Relaxed structures: Pnma Cd2GeAs4(001) on P4/ncc Sr3SiO5(100)

3 cells of Cd2GeAs4(001) on 2 of Sr3SiO5(100), with [100] along [010]; the film is strained by −3.0% and −4.5% in the plane and +3.8% along its normal. The learned potential PET-MAD placed the film on the substrate, for up to three pairs of terminations. DFT then relaxed up to 6 Å on each side of the interface, with the rest of the substrate held and the rest of the film rigid, and the same atoms of each slab alone.

The interface (96 As, 48 Cd, 24 Ge, 120 O, 24 Si and 72 Sr atoms), relaxed in r2SCAN+rVV10:
384
Lattice="6.9025 0 0 0 21.5743 0 0 0 60.48" pbc="T T F"
Sr 4.729 2.333 7.212
Sr 2.176 7.723 7.211
Sr 4.729 13.12 7.212
Sr 2.176 18.51 7.211
O 2.032 5.177 7.569
O 4.451 6.366 7.649
O 4.874 10.574 7.571
O 2.032 15.964 7.569
O 4.451 17.153 7.649
O 4.874 21.361 7.571
O 2.456 0.977 7.652
O 2.456 11.764 7.652
Si 3.523 0.036 8.447
Si 3.382 5.429 8.447
Si 3.523 10.823 8.447
Si 3.382 16.216 8.447
O 6.629 2.451 8.46
Sr 6.69 5.361 8.54
O 0.276 7.843 8.459
Sr 0.217 10.761 8.54
O 6.629 13.239 8.46
Sr 6.69 16.148 8.54
O 0.276 18.63 8.459
Sr 0.217 21.548 8.54
O 4.118 4.04 8.895
O 2.786 9.432 8.89
O 4.118 14.827 8.895
O 2.786 20.22 8.89
Sr 2.041 2.693 9.583
Sr 4.866 8.086 9.579
Sr 2.041 13.48 9.583
Sr 4.866 18.874 9.579
O 3.978 0.961 9.724
O 2.927 6.358 9.721
O 3.978 11.748 9.724
O 2.927 17.145 9.721
Sr 5.478 2.701 10.632
Sr 1.428 8.096 10.631
Sr 5.478 13.489 10.632
Sr 1.428 18.883 10.631
O 0.696 4.364 10.792
O 6.21 9.758 10.791
O 0.696 15.151 10.792
O 6.21 20.545 10.791
O 1.068 0.925 11.073
O 5.834 6.317 11.072
O 1.068 11.712 11.073
O 5.834 17.104 11.072
Sr 3.45 0.064 11.947
O 3.414 3.016 11.931
Si 0.01 5.377 11.865
Sr 3.454 5.458 11.944
O 3.488 8.409 11.932
Si 6.894 10.771 11.865
Sr 3.45 10.851 11.947
O 3.414 13.803 11.931
Si 0.01 16.164 11.865
Sr 3.454 16.245 11.944
O 3.488 19.196 11.932
Si 6.894 21.558 11.865
O 5.826 0.995 12.598
O 1.076 6.388 12.598
O 5.826 11.782 12.598
O 1.076 17.176 12.598
O 6.178 4.399 12.949
O 0.725 9.792 12.949
O 6.178 15.186 12.949
O 0.725 20.579 12.949
Sr 1.28 2.697 13.153
Sr 5.623 8.09 13.153
Sr 1.28 13.484 13.153
Sr 5.623 18.878 13.153
Sr 4.731 2.697 14.045
Sr 2.172 8.09 14.045
Sr 4.731 13.484 14.045
Sr 2.172 18.878 14.045
O 2.726 0.995 14.248
O 4.176 6.388 14.248
O 2.726 11.782 14.248
O 4.176 17.176 14.248
O 2.375 4.399 14.599
O 4.527 9.792 14.599
O 2.375 15.186 14.599
O 4.527 20.579 14.599
Si 3.451 0 15.324
O 0 2.415 15.324
Sr 0 5.318 15.324
Si 3.451 5.394 15.324
O 0 7.809 15.324
Sr 0 10.712 15.324
Si 3.451 10.787 15.324
O 0 13.202 15.324
Sr 0 16.105 15.324
Si 3.451 16.181 15.324
O 0 18.596 15.324
Sr 0 21.499 15.324
O 4.527 4.399 16.049
O 2.375 9.792 16.049
O 4.527 15.186 16.049
O 2.375 20.579 16.049
O 4.176 0.995 16.4
O 2.726 6.388 16.4
O 4.176 11.782 16.4
O 2.726 17.176 16.4
Sr 2.172 2.697 16.604
Sr 4.731 8.09 16.604
Sr 2.172 13.484 16.604
Sr 4.731 18.878 16.604
Sr 5.623 2.697 17.496
Sr 1.28 8.09 17.496
Sr 5.623 13.484 17.496
Sr 1.28 18.878 17.496
O 0.725 4.399 17.699
O 6.178 9.792 17.699
O 0.725 15.186 17.699
O 6.178 20.579 17.699
O 1.076 0.995 18.051
O 5.826 6.388 18.051
O 1.076 11.782 18.051
O 5.826 17.176 18.051
Si 0 0 18.776
Sr 3.451 0.075 18.776
O 3.451 2.979 18.776
Si 0 5.394 18.776
Sr 3.451 5.469 18.776
O 3.451 8.372 18.776
Si 0 10.787 18.776
Sr 3.451 10.862 18.776
O 3.451 13.766 18.776
Si 0 16.181 18.776
Sr 3.451 16.256 18.776
O 3.451 19.159 18.776
O 5.826 0.995 19.5
O 1.076 6.388 19.5
O 5.826 11.782 19.5
O 1.076 17.176 19.5
O 6.178 4.399 19.852
O 0.725 9.792 19.852
O 6.178 15.186 19.852
O 0.725 20.579 19.852
Sr 1.28 2.697 20.055
Sr 5.623 8.09 20.055
Sr 1.28 13.484 20.055
Sr 5.623 18.878 20.055
Sr 4.731 2.697 20.947
Sr 2.172 8.09 20.947
Sr 4.731 13.484 20.947
Sr 2.172 18.878 20.947
O 2.726 0.995 21.151
O 4.176 6.388 21.151
O 2.726 11.782 21.151
O 4.176 17.176 21.151
O 2.375 4.399 21.502
O 4.527 9.792 21.502
O 2.375 15.186 21.502
O 4.527 20.579 21.502
Si 3.467 0.016 22.227
O 6.883 2.436 22.187
Sr 0.015 5.276 22.23
Si 3.465 5.38 22.216
O 0.05 7.764 22.218
Sr 6.871 10.721 22.226
Si 3.458 10.8 22.232
O 6.876 13.191 22.212
Sr 0.016 16.088 22.241
Si 3.462 16.172 22.223
O 0.051 18.564 22.208
Sr 6.889 21.536 22.222
O 4.555 4.399 22.924
O 4.562 15.207 22.939
O 2.365 9.864 23.007
O 2.385 20.653 23.016
O 4.203 1.016 23.284
O 2.745 6.361 23.3
O 4.179 11.787 23.311
O 2.749 17.15 23.316
Sr 2.112 2.685 23.421
Sr 4.843 8.018 23.422
Sr 4.837 18.844 23.418
Sr 2.064 13.453 23.494
Sr 5.516 2.714 24.497
Sr 1.432 8.085 24.454
O 6.251 9.771 24.547
Sr 5.493 13.503 24.474
Sr 1.429 18.881 24.47
O 6.231 20.586 24.519
O 0.653 4.33 24.633
O 0.564 15.099 24.658
O 0.785 1.237 24.959
O 5.775 6.299 25.033
O 5.898 17.246 25.018
O 0.62 12.085 25.153
O 3.304 3.022 25.519
Sr 3.42 5.527 25.603
O 3.795 8.275 25.566
Sr 3.44 10.643 25.641
O 3.287 13.843 25.565
Sr 3.538 16.327 25.632
O 3.795 19.174 25.58
Si 0.039 21.541 25.642
Sr 3.37 21.535 25.57
Si 0.015 5.366 25.726
Si 0.044 10.68 25.73
Si 0.06 16.229 25.729
O 1.118 6.385 26.309
O 1.205 9.742 26.332
O 1.275 17.134 26.267
O 1.085 20.566 26.385
O 5.752 0.505 26.659
Sr 5.86 8.159 26.737
Sr 5.835 19.059 26.726
Sr 1.369 2.813 26.75
O 6.252 4.357 26.86
O 5.761 10.889 26.867
Sr 1.357 13.687 26.861
O 6.219 15.385 26.935
As 2.905 8.22 28.577
As 2.904 18.771 28.562
As 2.952 0.976 28.719
As 3.071 11.662 28.747
As 3.045 4.523 28.758
As 3.141 15.416 28.807
Cd 5.561 0.909 28.918
Cd 5.658 4.372 29.02
Cd 5.702 11.374 29.107
Cd 5.782 15.558 29.156
Cd 5.147 8.075 29.936
Cd 5.159 18.838 29.921
Ge 2.302 6.393 30.043
As 1.884 9.954 29.973
As 1.908 17.076 30.024
Ge 2.283 20.635 29.986
As 1.999 2.759 30.065
Ge 2.457 13.519 30.121
As 0.039 13.457 30.355
As 6.87 6.213 30.517
As 6.848 20.764 30.477
As 5.664 2.691 31.344
As 5.498 10.014 31.641
As 5.508 16.992 31.706
Ge 3.391 2.723 32.101
Ge 3.154 9.945 32.12
As 3.562 20.677 32.116
As 3.565 6.352 32.167
Ge 3.163 17.079 32.168
As 3.642 13.51 32.264
Cd 6.724 0.751 32.76
Cd 6.717 4.642 32.767
Cd 6.677 7.902 32.775
Cd 6.705 12.013 32.764
Cd 6.69 14.938 32.758
Cd 6.688 19.111 32.782
As 2.43 0.863 33.327
As 2.426 4.574 33.341
As 2.346 8.043 33.374
As 2.351 11.819 33.397
As 2.334 15.188 33.403
As 2.355 19.009 33.371
As 5.859 0.842 35.331
As 5.857 4.595 35.326
As 5.859 8.033 35.331
As 5.857 11.787 35.326
As 5.859 15.225 35.331
As 5.857 18.978 35.326
Cd 3.286 0.771 35.882
Cd 3.281 4.671 35.88
Cd 3.286 7.963 35.882
Cd 3.281 11.862 35.88
Cd 3.286 15.154 35.882
Cd 3.281 19.054 35.88
Ge 6.67 2.72 36.605
As 0.124 6.313 36.578
Ge 6.67 9.911 36.605
As 0.124 13.504 36.578
Ge 6.67 17.102 36.605
As 0.124 20.695 36.578
As 2.081 2.72 37.166
As 2.081 9.912 37.166
As 2.081 17.103 37.166
As 3.356 6.315 38.108
As 3.356 13.507 38.108
As 3.356 20.698 38.108
As 5.309 2.715 38.696
Ge 5.669 6.315 38.672
As 5.309 9.906 38.696
Ge 5.669 13.507 38.672
As 5.309 17.097 38.696
Ge 5.669 20.698 38.672
Cd 2.156 1.075 39.392
Cd 2.153 4.366 39.395
Cd 2.156 8.267 39.392
Cd 2.153 11.558 39.395
Cd 2.156 15.458 39.392
Cd 2.153 18.749 39.395
As 6.484 1.002 39.947
As 6.478 4.434 39.943
As 6.484 8.193 39.947
As 6.478 11.625 39.943
As 6.484 15.384 39.947
As 6.478 18.817 39.943
As 3.03 1.003 41.932
As 3.029 4.433 41.937
As 3.03 8.194 41.932
As 3.029 11.624 41.937
As 3.03 15.386 41.932
As 3.029 18.816 41.937
Cd 5.604 1.072 42.486
Cd 5.606 4.366 42.487
Cd 5.604 8.264 42.486
Cd 5.606 11.558 42.487
Cd 5.604 15.455 42.486
Cd 5.606 18.749 42.487
As 1.859 2.716 43.186
Ge 2.219 6.314 43.207
As 1.859 9.908 43.186
Ge 2.219 13.506 43.207
As 1.859 17.099 43.186
Ge 2.219 20.697 43.207
As 6.809 6.316 43.772
As 6.809 13.508 43.772
As 6.809 20.699 43.772
As 5.533 2.718 44.713
As 5.533 9.909 44.713
As 5.533 17.101 44.713
Ge 3.22 2.718 45.277
As 3.575 6.313 45.301
Ge 3.22 9.909 45.277
As 3.575 13.505 45.301
Ge 3.22 17.101 45.277
As 3.575 20.696 45.301
Cd 6.734 0.77 46.001
Cd 6.733 4.667 45.996
Cd 6.734 7.962 46.001
Cd 6.733 11.859 45.996
Cd 6.734 15.153 46.001
Cd 6.733 19.05 45.996
As 2.407 0.84 46.551
As 2.406 4.596 46.551
As 2.407 8.032 46.551
As 2.406 11.787 46.551
As 2.407 15.223 46.551
As 2.406 18.979 46.551
As 5.848 0.827 48.515
As 5.847 4.611 48.511
As 5.848 8.019 48.515
As 5.847 11.803 48.511
As 5.848 15.21 48.515
As 5.847 18.994 48.511
Cd 3.292 0.672 49.076
Cd 3.288 4.77 49.074
Cd 3.292 7.863 49.076
Cd 3.288 11.961 49.074
Cd 3.292 15.055 49.076
Cd 3.288 19.153 49.074
As 0.169 6.311 49.716
As 0.169 13.503 49.716
As 0.169 20.694 49.716
Ge 6.596 2.721 49.794
Ge 6.596 9.912 49.794
Ge 6.596 17.104 49.794
As 2.054 2.72 50.154
As 2.054 9.911 50.154
As 2.054 17.103 50.154
As 3.518 6.311 51.373
As 3.518 13.502 51.373
As 3.518 20.694 51.373
Ge 5.874 6.315 51.92
Ge 5.874 13.506 51.92
Ge 5.874 20.698 51.92
As 5.39 2.717 51.984
As 5.39 9.908 51.984
As 5.39 17.1 51.984
Cd 1.95 1.019 52.23
Cd 1.945 4.417 52.239
Cd 1.95 8.21 52.23
Cd 1.945 11.608 52.239
Cd 1.95 15.402 52.23
Cd 1.945 18.799 52.239
As 6.489 0.999 53.317
As 6.48 4.439 53.319
As 6.489 8.19 53.317
As 6.48 11.63 53.319
As 6.489 15.382 53.317
As 6.48 18.822 53.319

The strained slab of Pnma Cd2GeAs4(001) alone (96 As, 48 Cd and 24 Ge atoms), relaxed in r2SCAN+rVV10:
168
Lattice="6.9025 0 0 0 21.5743 0 0 0 38.4" pbc="T T F"
As 3.007 1.022 6.804
As 3.006 4.446 6.805
As 3.007 8.213 6.805
As 3.006 11.638 6.805
As 3.007 15.405 6.806
As 3.006 18.83 6.804
Cd 5.377 1.079 7.893
Cd 5.376 4.39 7.892
Cd 5.377 8.27 7.893
Cd 5.376 11.582 7.892
Cd 5.378 15.462 7.893
Cd 5.376 18.773 7.892
As 1.938 2.734 8.165
Ge 2.385 6.33 8.196
As 1.938 9.925 8.165
Ge 2.385 13.521 8.195
As 1.938 17.118 8.165
Ge 2.385 20.713 8.195
As 0.032 6.33 8.726
As 0.033 13.521 8.726
As 0.032 20.713 8.726
As 5.515 2.733 10.013
As 5.515 9.925 10.013
As 5.515 17.116 10.013
Ge 3.159 2.733 10.352
As 3.593 6.33 10.384
Ge 3.159 9.925 10.352
As 3.593 13.522 10.383
Ge 3.159 17.116 10.351
As 3.593 20.713 10.383
Cd 6.718 0.643 11.058
Cd 6.717 4.826 11.054
Cd 6.718 7.834 11.058
Cd 6.717 12.017 11.054
Cd 6.718 15.025 11.058
Cd 6.717 19.209 11.054
As 2.38 0.833 11.61
As 2.379 4.635 11.608
As 2.38 8.024 11.61
As 2.379 11.827 11.608
As 2.38 15.216 11.61
As 2.379 19.018 11.608
As 5.845 0.855 13.591
As 5.843 4.608 13.586
As 5.845 8.046 13.591
As 5.843 11.799 13.586
As 5.845 15.238 13.591
As 5.843 18.991 13.586
Cd 3.272 0.784 14.142
Cd 3.267 4.683 14.14
Cd 3.272 7.975 14.142
Cd 3.267 11.875 14.14
Cd 3.272 15.167 14.142
Cd 3.267 19.066 14.14
As 0.11 6.325 14.838
As 0.11 13.517 14.838
As 0.11 20.708 14.838
Ge 6.656 2.732 14.865
Ge 6.656 9.924 14.865
Ge 6.656 17.115 14.865
As 2.067 2.733 15.426
As 2.067 9.924 15.426
As 2.067 17.116 15.426
As 3.342 6.328 16.368
As 3.342 13.52 16.368
As 3.342 20.711 16.368
Ge 5.655 6.328 16.932
Ge 5.655 13.519 16.932
Ge 5.655 20.711 16.932
As 5.296 2.727 16.956
As 5.296 9.919 16.956
As 5.296 17.11 16.956
Cd 2.142 1.088 17.652
Cd 2.139 4.379 17.655
Cd 2.142 8.28 17.652
Cd 2.139 11.57 17.655
Cd 2.142 15.471 17.652
Cd 2.139 18.762 17.655
As 6.47 1.014 18.207
As 6.464 4.446 18.203
As 6.47 8.206 18.207
As 6.464 11.638 18.203
As 6.47 15.397 18.207
As 6.464 18.829 18.203
As 3.016 1.016 20.192
As 3.016 4.445 20.197
As 3.016 8.207 20.192
As 3.016 11.637 20.197
As 3.016 15.399 20.192
As 3.016 18.828 20.197
Cd 5.59 1.085 20.746
Cd 5.592 4.379 20.747
Cd 5.59 8.277 20.746
Cd 5.592 11.57 20.747
Cd 5.59 15.468 20.746
Cd 5.592 18.762 20.747
As 1.845 2.729 21.446
As 1.845 9.921 21.446
As 1.845 17.112 21.446
Ge 2.205 6.327 21.467
Ge 2.205 13.518 21.467
Ge 2.205 20.71 21.467
As 6.795 6.329 22.032
As 6.795 13.52 22.032
As 6.795 20.712 22.032
As 5.519 2.731 22.972
As 5.519 9.922 22.972
As 5.519 17.113 22.972
Ge 3.207 2.731 23.537
Ge 3.207 9.922 23.537
Ge 3.207 17.114 23.537
As 3.561 6.326 23.561
As 3.561 13.518 23.561
As 3.561 20.709 23.561
Cd 6.72 0.783 24.261
Cd 6.72 4.68 24.256
Cd 6.72 7.975 24.261
Cd 6.72 11.871 24.256
Cd 6.72 15.166 24.261
Cd 6.72 19.063 24.256
As 2.393 0.853 24.811
As 2.392 4.609 24.811
As 2.393 8.044 24.811
As 2.392 11.8 24.811
As 2.393 15.236 24.811
As 2.392 18.992 24.811
As 5.835 0.84 26.775
As 5.833 4.624 26.771
As 5.835 8.032 26.775
As 5.833 11.815 26.771
As 5.835 15.223 26.775
As 5.833 19.007 26.771
Cd 3.278 0.684 27.335
Cd 3.275 4.782 27.333
Cd 3.278 7.876 27.335
Cd 3.275 11.974 27.333
Cd 3.278 15.067 27.335
Cd 3.275 19.165 27.333
As 0.155 6.324 27.976
As 0.155 13.516 27.976
As 0.155 20.707 27.976
Ge 6.582 2.733 28.054
Ge 6.582 9.925 28.054
Ge 6.582 17.116 28.054
As 2.04 2.732 28.414
As 2.04 9.924 28.414
As 2.04 17.115 28.414
As 3.504 6.324 29.633
As 3.504 13.515 29.633
As 3.504 20.707 29.633
As 5.376 2.729 30.244
Ge 5.86 6.327 30.18
As 5.376 9.921 30.244
Ge 5.86 13.519 30.18
As 5.376 17.112 30.244
Ge 5.86 20.71 30.18
Cd 1.936 1.032 30.49
Cd 1.931 4.429 30.499
Cd 1.936 8.223 30.49
Cd 1.931 11.621 30.499
Cd 1.936 15.414 30.49
Cd 1.931 18.812 30.499
As 6.475 1.012 31.576
As 6.466 4.451 31.579
As 6.475 8.203 31.576
As 6.466 11.643 31.579
As 6.475 15.395 31.576
As 6.466 18.834 31.579

The interface (96 As, 48 Cd, 24 Ge, 120 O, 24 Si and 72 Sr atoms), relaxed in r2SCAN+rVV10:
384
Lattice="6.9025 0 0 0 21.5743 0 0 0 60.48" pbc="T T F"
Sr 1.379 2.728 6.809
Sr 1.379 13.515 6.809
Sr 2.301 7.944 7.571
Sr 2.301 18.732 7.571
O 2.42 0.86 7.684
O 2.42 11.648 7.684
O 2.122 4.748 7.847
O 4.374 6.329 7.788
O 2.122 15.535 7.847
O 4.374 17.116 7.788
O 4.688 10.012 7.908
O 4.688 20.799 7.908
Si 3.477 0.022 8.623
O 0.049 2.483 8.557
O 0.256 7.855 8.633
Si 3.477 10.809 8.623
O 0.049 13.271 8.557
O 0.256 18.642 8.633
Si 3.386 5.408 8.682
Si 3.386 16.195 8.682
Sr 6.663 5.446 8.819
Sr 0.043 10.716 8.775
Sr 6.663 16.233 8.819
Sr 0.043 21.504 8.775
O 2.541 9.627 9.317
O 2.541 20.414 9.317
O 4.21 4.302 9.526
O 4.21 15.089 9.526
O 2.734 6.494 9.738
O 2.734 17.281 9.738
O 4.049 0.985 9.809
Sr 4.805 8.144 9.768
O 4.049 11.772 9.809
Sr 4.805 18.931 9.768
Sr 2.24 2.716 9.976
Sr 2.24 13.504 9.976
Sr 5.567 2.67 10.693
Sr 5.567 13.457 10.693
Sr 1.348 8.122 10.872
Sr 1.348 18.909 10.872
O 0.727 4.368 11.006
O 6.169 9.777 11.012
O 0.727 15.155 11.006
O 6.169 20.564 11.012
O 1.052 0.953 11.281
O 5.871 6.356 11.26
O 1.052 11.74 11.281
O 5.871 17.143 11.26
Sr 3.483 5.466 12.031
Sr 3.483 16.253 12.031
Sr 3.472 0.047 12.091
O 3.437 2.964 12.136
Si 0.015 5.379 12.068
O 3.49 8.368 12.108
Sr 3.472 10.834 12.091
Si 6.893 10.784 12.074
O 3.437 13.751 12.136
Si 0.015 16.166 12.068
O 3.49 19.155 12.108
Si 6.893 21.571 12.074
O 5.826 0.995 12.791
O 1.076 6.388 12.791
O 5.826 11.782 12.791
O 1.076 17.176 12.791
O 6.178 4.399 13.143
O 0.725 9.792 13.143
O 6.178 15.186 13.143
O 0.725 20.579 13.143
Sr 1.28 2.697 13.346
Sr 5.623 8.09 13.346
Sr 1.28 13.484 13.346
Sr 5.623 18.878 13.346
Sr 4.731 2.697 14.238
Sr 2.172 8.09 14.238
Sr 4.731 13.484 14.238
Sr 2.172 18.878 14.238
O 2.726 0.995 14.441
O 4.176 6.388 14.441
O 2.726 11.782 14.441
O 4.176 17.176 14.441
O 2.375 4.399 14.793
O 4.527 9.792 14.793
O 2.375 15.186 14.793
O 4.527 20.579 14.793
Si 3.451 0 15.518
O 0 2.415 15.518
Sr 0 5.318 15.518
Si 3.451 5.394 15.518
O 0 7.809 15.518
Sr 0 10.712 15.518
Si 3.451 10.787 15.518
O 0 13.202 15.518
Sr 0 16.105 15.518
Si 3.451 16.181 15.518
O 0 18.596 15.518
Sr 0 21.499 15.518
O 4.527 4.399 16.242
O 2.375 9.792 16.242
O 4.527 15.186 16.242
O 2.375 20.579 16.242
O 4.176 0.995 16.594
O 2.726 6.388 16.594
O 4.176 11.782 16.594
O 2.726 17.176 16.594
Sr 2.172 2.697 16.797
Sr 4.731 8.09 16.797
Sr 2.172 13.484 16.797
Sr 4.731 18.878 16.797
Sr 5.623 2.697 17.689
Sr 1.28 8.09 17.689
Sr 5.623 13.484 17.689
Sr 1.28 18.878 17.689
O 0.725 4.399 17.893
O 6.178 9.792 17.893
O 0.725 15.186 17.893
O 6.178 20.579 17.893
O 1.076 0.995 18.244
O 5.826 6.388 18.244
O 1.076 11.782 18.244
O 5.826 17.176 18.244
Si 0 0 18.969
Sr 3.451 0.075 18.969
O 3.451 2.979 18.969
Si 0 5.394 18.969
Sr 3.451 5.469 18.969
O 3.451 8.372 18.969
Si 0 10.787 18.969
Sr 3.451 10.862 18.969
O 3.451 13.766 18.969
Si 0 16.181 18.969
Sr 3.451 16.256 18.969
O 3.451 19.159 18.969
O 5.826 0.995 19.694
O 1.076 6.388 19.694
O 5.826 11.782 19.694
O 1.076 17.176 19.694
O 6.178 4.399 20.045
O 0.725 9.792 20.045
O 6.178 15.186 20.045
O 0.725 20.579 20.045
Sr 1.28 2.697 20.248
Sr 5.623 8.09 20.248
Sr 1.28 13.484 20.248
Sr 5.623 18.878 20.248
Sr 4.731 2.697 21.14
Sr 2.172 8.09 21.14
Sr 4.731 13.484 21.14
Sr 2.172 18.878 21.14
O 2.726 0.995 21.344
O 4.176 6.388 21.344
O 2.726 11.782 21.344
O 4.176 17.176 21.344
O 2.375 4.399 21.695
O 4.527 9.792 21.695
O 2.375 15.186 21.695
O 4.527 20.579 21.695
Si 3.448 0.007 22.42
O 0.02 2.436 22.377
Sr 0.032 5.308 22.4
Si 3.466 5.382 22.413
O 0.041 7.752 22.408
Sr 0.041 10.712 22.423
Si 3.46 10.799 22.417
O 0.017 13.232 22.363
Sr 0.031 16.108 22.353
Si 3.459 16.178 22.415
O 0.037 18.551 22.411
Sr 0.045 21.501 22.423
O 4.575 4.421 23.121
O 4.559 15.223 23.149
O 2.385 9.842 23.199
O 2.377 20.602 23.188
O 4.138 1.01 23.503
O 2.748 6.334 23.532
O 4.18 11.814 23.474
O 2.747 17.147 23.521
Sr 4.82 8.05 23.638
Sr 4.801 18.846 23.625
Sr 2.141 13.546 23.789
Sr 2.12 2.796 23.856
Sr 5.697 2.639 24.458
Sr 5.723 13.453 24.458
Sr 1.362 8.054 24.74
O 6.287 9.697 24.681
O 0.586 15.287 24.737
Sr 1.34 18.843 24.723
O 6.245 20.489 24.691
O 0.476 4.421 24.889
O 0.786 11.936 25.046
O 0.799 1.113 25.076
O 5.893 17.334 25.406
O 5.871 6.546 25.459
Sr 3.144 0.031 25.712
O 3.642 8.471 25.74
Sr 3.151 10.841 25.691
O 3.611 19.211 25.744
O 3.652 3.064 25.799
Sr 3.501 5.52 25.835
Si 6.872 10.751 25.796
O 3.629 13.79 25.786
Sr 3.478 16.241 25.797
Si 6.84 21.528 25.817
Si 0.036 16.198 25.955
Si 0.046 5.457 26.074
O 5.542 0.531 26.649
O 1.311 6.295 26.623
O 5.56 11.289 26.633
O 0.937 9.839 26.724
O 0.867 20.573 26.747
O 1.233 16.96 26.76
Sr 5.534 8.457 26.998
Sr 5.514 19.196 26.998
O 6.111 15.287 27.068
O 6.144 4.694 27.332
Sr 4.897 2.628 27.633
Sr 4.892 13.341 27.608
As 2.756 7.992 28.881
Cd 0.391 15.826 28.853
As 2.776 19.001 28.943
As 2.595 0.867 29.082
As 2.708 4.577 29.077
As 2.628 11.777 29.063
As 2.887 15.261 29.112
Cd 0.103 4.865 29.371
Cd 0.151 0.672 30.027
Cd 0.426 8.047 29.986
Cd 0.236 11.818 29.953
Cd 0.463 19.102 30.146
As 3.817 6.316 30.344
Ge 3.338 9.847 30.337
As 3.852 20.749 30.285
Ge 3.5 17.185 30.393
Ge 3.299 2.727 30.502
As 3.703 13.451 30.523
As 5.727 2.832 30.814
As 5.865 17.029 30.805
As 5.68 9.882 30.863
As 0.198 6.256 31.934
As 0.107 13.571 31.91
As 0.363 20.727 32.267
Ge 2.527 6.313 32.464
As 2.133 9.888 32.527
As 2.217 17.163 32.519
Ge 2.735 20.723 32.537
Ge 2.382 13.502 32.582
As 2.137 2.691 32.656
Cd 6.047 1.324 33.145
Cd 6.054 18.552 33.15
Cd 5.921 4.308 33.187
Cd 5.954 8.317 33.162
Cd 5.934 11.559 33.183
Cd 5.914 15.525 33.176
As 3.36 8.194 33.734
As 3.337 11.599 33.739
As 3.339 15.4 33.736
As 3.495 1.056 33.798
As 3.357 4.455 33.762
As 3.489 18.792 33.769
As 6.818 0.996 35.721
As 6.816 4.434 35.726
As 6.818 8.187 35.721
As 6.816 11.625 35.726
As 6.818 15.378 35.721
As 6.816 18.817 35.726
Cd 2.492 1.071 36.276
Cd 2.487 4.363 36.278
Cd 2.492 8.262 36.276
Cd 2.487 11.554 36.278
Cd 2.492 15.454 36.276
Cd 2.487 18.746 36.278
As 5.649 2.713 36.973
Ge 6.005 6.311 37
As 5.649 9.904 36.973
Ge 6.005 13.503 37
As 5.649 17.096 36.973
Ge 6.005 20.694 37
As 3.692 6.312 37.562
As 3.692 13.503 37.562
As 3.692 20.695 37.562
As 2.417 2.716 38.503
As 2.417 9.907 38.503
As 2.417 17.099 38.503
Ge 0.104 2.715 39.068
As 0.463 6.306 39.091
Ge 0.104 9.907 39.068
As 0.463 13.498 39.091
Ge 0.104 17.098 39.068
As 0.463 20.689 39.091
Cd 3.62 0.767 39.79
Cd 3.616 4.667 39.787
Cd 3.62 7.958 39.79
Cd 3.616 11.859 39.787
Cd 3.62 15.149 39.79
Cd 3.616 19.05 39.787
As 6.197 0.834 40.338
As 6.191 4.593 40.343
As 6.197 8.025 40.338
As 6.191 11.785 40.343
As 6.197 15.217 40.338
As 6.191 18.976 40.343
As 2.743 0.833 42.333
As 2.743 4.595 42.327
As 2.743 8.024 42.333
As 2.743 11.786 42.327
As 2.743 15.216 42.333
As 2.743 18.977 42.327
Cd 0.167 0.767 42.883
Cd 0.169 4.664 42.881
Cd 0.167 7.958 42.883
Cd 0.169 11.855 42.881
Cd 0.167 15.149 42.883
Cd 0.169 19.047 42.881
Ge 3.554 2.715 43.602
As 3.914 6.308 43.582
Ge 3.554 9.906 43.602
As 3.914 13.5 43.582
Ge 3.554 17.098 43.602
As 3.914 20.691 43.582
As 5.867 2.716 44.167
As 5.867 9.908 44.167
As 5.867 17.099 44.167
As 0.24 6.31 45.108
As 0.24 13.501 45.108
As 0.24 20.692 45.108
As 2.197 2.714 45.696
Ge 2.552 6.31 45.672
As 2.197 9.905 45.696
Ge 2.552 13.501 45.672
As 2.197 17.096 45.696
Ge 2.552 20.693 45.672
Cd 5.942 1.067 46.392
Cd 5.942 4.362 46.396
Cd 5.942 8.259 46.392
Cd 5.942 11.554 46.396
Cd 5.942 15.45 46.392
Cd 5.942 18.745 46.396
As 3.367 0.996 46.947
As 3.365 4.432 46.947
As 3.367 8.188 46.947
As 3.365 11.623 46.947
As 3.367 15.379 46.947
As 3.365 18.815 46.947
As 6.828 1.011 48.906
As 6.827 4.419 48.91
As 6.828 8.203 48.906
As 6.827 11.611 48.91
As 6.828 15.394 48.906
As 6.827 18.802 48.91
Cd 2.484 1.17 49.469
Cd 2.481 4.263 49.471
Cd 2.484 8.361 49.469
Cd 2.481 11.455 49.471
Cd 2.484 15.553 49.469
Cd 2.481 18.646 49.471
As 5.604 2.712 50.111
As 5.604 9.903 50.111
As 5.604 17.095 50.111
Ge 6.079 6.312 50.189
Ge 6.079 13.504 50.189
Ge 6.079 20.695 50.189
As 3.719 6.311 50.549
As 3.719 13.503 50.549
As 3.719 20.694 50.549
As 2.255 2.711 51.769
As 2.255 9.903 51.769
As 2.255 17.094 51.769
Ge 6.801 2.715 52.315
Ge 6.801 9.906 52.315
Ge 6.801 17.098 52.315
As 0.382 6.309 52.379
As 0.382 13.5 52.379
As 0.382 20.691 52.379
Cd 3.828 0.817 52.634
Cd 3.822 4.611 52.625
Cd 3.828 8.008 52.634
Cd 3.822 11.802 52.625
Cd 3.828 15.2 52.634
Cd 3.822 18.993 52.625
As 6.195 0.839 53.714
As 6.186 4.591 53.712
As 6.195 8.03 53.714
As 6.186 11.782 53.712
As 6.195 15.222 53.714
As 6.186 18.974 53.712
